Relaxed surfaces of HgCd3Li8Cl16 (Pmmm)

Miller indices refer to the conventional cell with roughly a = 14.7 Å, b = 10.3 Å, c = 3.8 Å. A slab's termination, or an adsorbate's site, needn't be the most stable one. Unless it was free, the lattice is the bulk crystal's, which may come from another functional.

A (401) slab (12 Cd, 64 Cl, 4 Hg and 32 Li atoms), relaxed in r2SCAN+rVV10:
112
Lattice="10.4897 0 0 0 20.8142 0 0 0 22.2807" pbc="T T F"
Cl 0 15.537 6.738
Cl 5.245 20.726 6.658
Cl 0 5.101 6.794
Cl 5.245 10.319 6.77
Cl 0 0.22 6.908
Hg 0 2.68 7.106
Cl 0 10.524 7.128
Cl 5.245 15.741 7.089
Cl 5.245 5.317 7.18
Cl 2.667 7.792 7.322
Cl 7.822 7.792 7.322
Cl 2.576 13.032 7.291
Cl 7.913 13.032 7.291
Cd 0 13.101 7.332
Cl 2.666 18.264 7.288
Cd 5.245 18.306 7.302
Cl 7.824 18.264 7.288
Li 3.004 0.242 7.438
Li 7.485 0.242 7.438
Cl 2.711 2.672 7.362
Cl 7.778 2.672 7.362
Cd 5.245 7.893 7.375
Li 2.896 10.561 7.41
Li 7.593 10.561 7.41
Li 2.326 15.808 7.397
Li 8.163 15.808 7.397
Li 2.463 5.262 7.451
Li 8.026 5.262 7.451
Cd 5.245 15.581 9.713
Cl 0 18.254 9.739
Hg 0 20.783 9.707
Li 2.627 2.588 9.823
Li 7.862 2.588 9.823
Cd 5.245 5.172 9.825
Li 2.603 7.788 9.807
Li 7.887 7.788 9.807
Cd 0 10.376 9.758
Cl 2.617 10.386 9.841
Cl 7.872 10.386 9.841
Li 2.624 13.014 9.777
Cl 5.245 12.994 9.798
Li 7.866 13.014 9.777
Cl 2.617 15.615 9.821
Cl 7.873 15.615 9.821
Li 2.649 18.234 9.79
Li 7.841 18.234 9.79
Cl 0 2.508 9.905
Cl 5.245 2.594 9.917
Cl 2.622 5.188 9.901
Cl 7.867 5.188 9.901
Cl 0 7.787 9.859
Cl 0 12.99 9.919
Cl 5.245 18.192 9.89
Cl 2.698 20.803 9.852
Cl 7.792 20.803 9.852
Cl 5.245 7.776 9.957
Cl 5.245 10.37 12.323
Cl 0 5.156 12.362
Cl 2.617 7.759 12.44
Cl 7.872 7.759 12.44
Cl 0 10.359 12.422
Cl 2.622 12.957 12.38
Cl 7.867 12.957 12.38
Cl 0 15.638 12.376
Cl 5.245 15.552 12.363
Cl 2.698 18.157 12.428
Cl 7.792 18.157 12.428
Cl 5.245 20.768 12.391
Cl 2.617 2.531 12.459
Cl 7.873 2.531 12.459
Li 2.624 5.132 12.504
Li 7.866 5.132 12.504
Cl 5.245 5.152 12.483
Cd 0 7.77 12.523
Li 2.603 10.358 12.474
Li 7.887 10.358 12.474
Cd 5.245 12.974 12.456
Li 2.627 15.558 12.457
Li 7.862 15.558 12.457
Cl 0 20.706 12.542
Li 2.649 20.726 12.491
Li 7.841 20.726 12.491
Cd 5.245 2.565 12.568
Hg 0 18.177 12.574
Li 2.463 12.884 14.83
Li 8.026 12.884 14.83
Li 3.004 17.904 14.843
Li 7.485 17.904 14.843
Li 2.326 2.338 14.883
Li 8.163 2.338 14.883
Cd 0 5.045 14.949
Li 2.896 7.584 14.871
Li 7.593 7.584 14.871
Cd 5.245 10.253 14.906
Cl 2.711 15.474 14.919
Cl 7.778 15.474 14.919
Cl 2.576 5.114 14.989
Cl 7.913 5.114 14.989
Cl 2.667 10.354 14.958
Cl 7.822 10.354 14.958
Cl 2.666 20.696 14.993
Cd 5.245 20.654 14.979
Cl 7.824 20.696 14.993
Cl 5.245 12.828 15.1
Cl 5.245 2.405 15.192
Cl 0 7.621 15.153
Hg 0 15.465 15.174
Cl 0 17.926 15.373
Cl 0 2.609 15.543
Cl 5.245 7.826 15.51
Cl 0 13.044 15.487
Cl 5.245 18.233 15.622

A (100) slab (6 Cd, 32 Cl, 2 Hg and 16 Li atoms), relaxed in r2SCAN+rVV10:
56
Lattice="7.4527 0 0 0 10.4897 0 0 0 28.908" pbc="T T F"
Cl 0 2.42 7.243
Cl 0 8.069 7.243
Hg 0 0 7.426
Cl 1.845 5.245 8.908
Cl 5.608 5.245 8.908
Cl 2.08 0 9.001
Cl 5.372 0 9.001
Li 1.712 2.325 9.169
Li 5.74 2.325 9.169
Li 1.712 8.164 9.169
Li 5.74 8.164 9.169
Cd 0 5.245 10.73
Cd 3.726 5.245 10.703
Cl 3.726 2.647 10.753
Cl 3.726 7.843 10.753
Cl 0 2.61 10.896
Cl 0 7.879 10.896
Cl 1.871 0 12.634
Cl 5.581 0 12.634
Cl 1.866 5.245 12.579
Cl 5.587 5.245 12.579
Li 1.896 2.657 12.662
Li 5.557 2.657 12.662
Li 1.896 7.832 12.662
Li 5.557 7.832 12.662
Cd 0 0 14.44
Cl 3.726 2.629 14.432
Cl 3.726 7.86 14.432
Cd 3.726 0 14.468
Cl 0 2.629 14.476
Cl 0 7.86 14.476
Li 1.83 2.657 16.246
Li 5.622 2.657 16.246
Li 1.83 7.832 16.246
Li 5.622 7.832 16.246
Cl 1.855 0 16.274
Cl 5.598 0 16.274
Cl 1.86 5.245 16.329
Cl 5.592 5.245 16.329
Cl 3.726 2.61 18.012
Cl 3.726 7.879 18.012
Cl 0 2.647 18.155
Cd 0 5.245 18.205
Cd 3.726 5.245 18.178
Cl 0 7.843 18.155
Li 2.014 2.325 19.739
Li 5.439 2.325 19.739
Li 2.014 8.164 19.739
Li 5.439 8.164 19.739
Cl 1.646 0 19.907
Cl 5.807 0 19.907
Cl 1.881 5.245 20
Cl 5.571 5.245 20
Hg 3.726 0 21.482
Cl 3.726 2.42 21.665
Cl 3.726 8.069 21.665

A (010) slab (3 Cd, 16 Cl, 1 Hg and 8 Li atoms), relaxed in r2SCAN+rVV10 with the first 14 atoms held:
28
Lattice="3.7263 0 0 0 14.528 0 0 0 22.257" pbc="T T F"
Li 1.863 1.813 9.833
Cl 0 3.635 9.824
Li 1.863 5.45 9.812
Cl 0 7.264 9.803
Li 1.863 9.078 9.812
Cl 0 10.893 9.824
Li 1.863 12.715 9.833
Cl 0 0 9.86
Cl 1.863 1.814 12.435
Cd 0 3.645 12.435
Cl 1.863 5.472 12.435
Cl 1.863 9.056 12.435
Cd 0 10.883 12.435
Cl 1.863 12.714 12.435
Cl 1.863 1.796 7.093
Cl 1.863 5.505 7.097
Cl 1.863 9.023 7.097
Cl 1.863 12.731 7.093
Hg 0 0 7.173
Cd 0 7.264 7.224
Li 1.863 1.602 14.905
Li 1.863 5.661 14.916
Li 1.863 8.867 14.916
Li 1.863 12.926 14.905
Cl 0 3.637 15.05
Cl 0 10.89 15.05
Cl 0 0 15.262
Cl 0 7.264 15.272

A (401) slab (18 Cd, 96 Cl, 6 Hg and 48 Li atoms), relaxed in r2SCAN+rVV10 with the first 56 atoms held:
168
Lattice="10.4897 0 0 0 20.8142 0 0 0 27.4825" pbc="T T F"
Cl 2.634 2.537 12.443
Cd 5.245 2.544 12.45
Cl 7.856 2.537 12.443
Cl 0 5.129 12.432
Li 2.622 5.138 12.442
Li 7.868 5.138 12.442
Cd 0 7.739 12.441
Cl 2.613 7.739 12.441
Cl 7.877 7.739 12.441
Cl 0 10.349 12.449
Li 2.622 10.339 12.44
Cl 5.245 10.324 12.424
Li 7.868 10.339 12.44
Cl 2.634 12.94 12.438
Cd 5.245 12.933 12.432
Cl 7.856 12.94 12.438
Cl 0 15.496 12.392
Li 2.643 15.546 12.443
Cl 5.245 15.545 12.442
Li 7.847 15.546 12.443
Hg 0 18.146 12.441
Cl 2.67 18.146 12.441
Cl 7.82 18.146 12.441
Li 2.643 20.745 12.438
Cl 5.245 20.746 12.439
Li 7.847 20.745 12.438
Cl 5.245 5.153 12.458
Cl 0 20.795 12.49
Cl 0 2.46 15.033
Li 2.622 2.47 15.043
Li 7.868 2.47 15.043
Cd 0 5.07 15.042
Cl 2.613 5.07 15.042
Cl 7.877 5.07 15.042
Li 2.622 7.671 15.04
Cl 5.245 7.655 15.025
Li 7.868 7.671 15.04
Cl 2.634 10.271 15.039
Cd 5.245 10.265 15.033
Cl 7.856 10.271 15.039
Cl 0 12.828 14.993
Li 2.643 12.878 15.044
Cl 5.245 12.877 15.043
Li 7.847 12.878 15.044
Hg 0 15.477 15.042
Cl 2.67 15.477 15.042
Cl 7.82 15.477 15.042
Li 2.643 18.077 15.039
Cl 5.245 18.077 15.04
Li 7.847 18.077 15.039
Cl 2.634 20.683 15.044
Cl 7.856 20.683 15.044
Cl 5.245 2.485 15.059
Cl 0 7.68 15.05
Cl 0 18.127 15.091
Cd 5.245 20.69 15.051
Cl 5.245 20.711 6.678
Cl 0 5.12 6.764
Cl 5.245 10.346 6.781
Cl 0 15.543 6.779
Cl 0 0.208 6.978
Hg 0 2.692 7.131
Cl 5.245 5.339 7.173
Cl 0 10.535 7.161
Cl 5.245 15.721 7.153
Cl 2.699 2.677 7.339
Cl 7.791 2.677 7.339
Cl 2.67 7.819 7.324
Cl 7.819 7.819 7.324
Cl 2.575 13.045 7.33
Cl 7.914 13.045 7.33
Cl 2.67 18.238 7.316
Cl 7.82 18.238 7.316
Cd 5.245 18.289 7.333
Li 2.993 0.25 7.433
Li 7.496 0.25 7.433
Li 2.45 5.29 7.432
Li 8.04 5.29 7.432
Cd 5.245 7.916 7.375
Li 2.895 10.568 7.428
Li 7.595 10.568 7.428
Cd 0 13.108 7.368
Li 2.343 15.776 7.428
Li 8.146 15.776 7.428
Cl 0 18.245 9.741
Hg 0 0.016 9.766
Li 2.608 2.613 9.823
Cl 5.245 2.601 9.835
Li 7.882 2.613 9.823
Cd 5.245 5.19 9.818
Cl 0 7.789 9.814
Li 2.62 7.797 9.826
Li 7.87 7.797 9.826
Cd 0 10.384 9.799
Li 2.612 13.011 9.835
Cl 5.245 12.992 9.809
Li 7.878 13.011 9.835
Cd 5.245 15.586 9.789
Li 2.662 18.238 9.815
Li 7.827 18.238 9.815
Cl 2.697 20.811 9.848
Cl 7.793 20.811 9.848
Cl 0 2.586 9.896
Cl 2.617 5.201 9.881
Cl 7.873 5.201 9.881
Cl 2.626 10.392 9.867
Cl 7.864 10.392 9.867
Cl 2.617 15.606 9.87
Cl 7.873 15.606 9.87
Cl 5.245 18.195 9.926
Cl 5.245 7.794 9.957
Cl 0 12.99 9.953
Cl 5.245 5.015 17.525
Cl 0 20.633 17.53
Cl 2.626 2.417 17.616
Cl 7.864 2.417 17.616
Cl 2.617 7.608 17.602
Cl 7.873 7.608 17.602
Cl 0 10.223 17.587
Cl 5.245 10.207 17.648
Cl 2.697 12.812 17.635
Cl 7.793 12.812 17.635
Cl 5.245 15.428 17.556
Cl 2.617 18.017 17.612
Cl 7.873 18.017 17.612
Li 2.612 20.612 17.648
Li 7.878 20.612 17.648
Cd 0 2.425 17.684
Cl 0 5.02 17.669
Li 2.62 5.012 17.656
Li 7.87 5.012 17.656
Cd 5.245 7.618 17.664
Li 2.608 10.195 17.66
Li 7.882 10.195 17.66
Hg 0 12.792 17.717
Cl 0 15.378 17.741
Li 2.662 15.385 17.668
Li 7.827 15.385 17.668
Cd 5.245 18.037 17.694
Cl 5.245 20.631 17.674
Li 2.993 12.559 20.05
Li 7.496 12.559 20.05
Li 2.895 2.241 20.054
Li 7.595 2.241 20.054
Cd 5.245 4.893 20.107
Li 2.45 7.519 20.051
Li 8.04 7.519 20.051
Cl 2.699 10.132 20.144
Cl 7.791 10.132 20.144
Cd 5.245 15.334 20.15
Li 2.343 17.847 20.054
Li 8.146 17.847 20.054
Cd 0 20.515 20.115
Cl 2.67 4.99 20.159
Cl 7.819 4.99 20.159
Cl 2.67 15.385 20.167
Cl 7.82 15.385 20.167
Cl 2.575 20.578 20.152
Cl 7.914 20.578 20.152
Cl 0 2.274 20.321
Cl 5.245 7.47 20.31
Cl 5.245 17.901 20.33
Hg 0 10.117 20.352
Cl 0 12.601 20.505
Cl 5.245 2.463 20.701
Cl 0 7.689 20.719
Cl 0 18.08 20.703
Cl 5.245 12.912 20.805
